Relaxed surfaces of CoAl4 (Cmmm)

Miller indices refer to the conventional cell with roughly a = 4.0 Å, b = 9.0 Å, c = 4.2 Å. A slab's termination, or an adsorbate's site, needn't be the most stable one. Unless it was free, the lattice is the bulk crystal's, which may come from another functional.

A (010) slab (32 Al and 8 Co atoms), relaxed in r2SCAN:
40
Lattice="5.7919 0 0 0.2346 5.7871 0 0 0 30.0167" pbc="T T F"
Al 2.53 0.375 7.097
Al 0.491 2.498 7.098
Al 3.443 3.293 7.126
Al 5.605 5.369 7.126
Co 4.407 1.437 8.282
Co 1.628 4.331 8.282
Al 5.806 2.996 9.546
Al 3.24 5.668 9.546
Al 0.153 0.134 9.601
Al 2.868 2.741 9.601
Al 4.406 1.438 11.444
Al 1.627 4.331 11.444
Al 1.511 1.437 11.515
Al 4.523 4.332 11.495
Co 3.011 2.88 12.769
Co 0.243 5.784 12.769
Al 1.508 1.44 14.04
Al 4.525 4.33 14.027
Al 4.406 1.439 14.081
Al 1.627 4.331 14.081
Al 3.016 2.885 15.909
Al 0.238 5.779 15.909
Al 3.135 5.777 15.947
Al 0.119 2.887 15.962
Co 4.4 1.433 17.22
Co 1.632 4.337 17.22
Al 0.12 2.885 18.494
Al 3.017 2.886 18.545
Al 0.237 5.778 18.545
Al 3.133 5.78 18.472
Al 4.254 1.294 20.39
Al 1.402 1.551 20.442
Al 4.631 4.22 20.442
Al 1.777 4.477 20.39
Co 3.015 2.886 21.705
Co 0.237 5.78 21.705
Al 1.877 1.056 22.892
Al 4.833 1.851 22.863
Al 1.197 3.921 22.863
Al 4.154 4.716 22.89

A (110) slab (16 Al and 4 Co atoms), relaxed in r2SCAN:
20
Lattice="4.1776 0 0 0 4.8851 0 0 0 27.5702" pbc="T T F"
Al 0 2.172 7.088
Al 2.089 3.741 7.704
Co 0 4.877 8.23
Al 2.089 1.171 8.724
Al 0 2.907 9.612
Al 0 0.396 10.618
Al 2.089 2.088 11.425
Co 0 3.261 11.952
Al 2.089 4.403 12.462
Al 0 1.215 13.238
Al 0 3.614 14.332
Al 2.089 0.426 15.109
Co 0 1.568 15.618
Al 2.089 2.741 16.145
Al 0 4.433 16.953
Al 0 1.921 17.958
Al 2.089 3.657 18.846
Co 0 4.837 19.34
Al 2.089 1.088 19.866
Al 0 2.656 20.483

A (021) slab (20 Al and 5 Co atoms), relaxed in r2SCAN with the first 9 atoms held:
25
Lattice="4.0117 0 0 -2.0058 6.1068 0 0 0 28.0103" pbc="T T F"
Al 0 2.353 11.615
Al 0 5.146 11.859
Al 2.006 3.818 13.104
Al 0 0.505 13.348
Co 0 2.858 14.005
Al 0 5.211 14.662
Al 2.006 1.897 14.906
Al 0 0.569 16.151
Al 0 3.363 16.395
Al 2.006 0.988 7.261
Al 0 4.18 7.257
Co 2.006 3.161 8.075
Al 2.006 5.54 8.434
Al 0 2.128 8.799
Al 2.006 1.028 10.114
Al 2.006 3.794 10.322
Co 0 0.016 10.94
Co 0 5.7 17.07
Al 2.006 1.922 17.689
Al 2.006 4.687 17.896
Al 0 3.588 19.211
Al 2.006 0.175 19.577
Co 2.006 2.555 19.936
Al 2.006 4.727 20.749
Al 0 1.536 20.753

A (001) slab (16 Al and 4 Co atoms), relaxed in r2SCAN with the first 10 atoms held:
20
Lattice="4.0117 0 0 -2.0058 4.4543 0 0 0 28.6417" pbc="T T F"
Al 0 1.267 11.188
Al 2.006 3.187 11.188
Co 0 0 13.276
Al 2.006 1.317 13.276
Al 0 3.137 13.276
Al 0 1.267 15.365
Al 2.006 3.187 15.365
Co 0 0 17.454
Al 2.006 1.317 17.454
Al 0 3.137 17.454
Al 0 1.326 7.041
Al 2.006 3.129 7.041
Co 0 0 9.118
Al 2.006 1.316 9.121
Al 0 3.138 9.121
Al 0 1.263 19.538
Al 2.006 3.192 19.538
Co 0 0 21.559
Al 2.006 1.348 21.592
Al 0 3.106 21.592
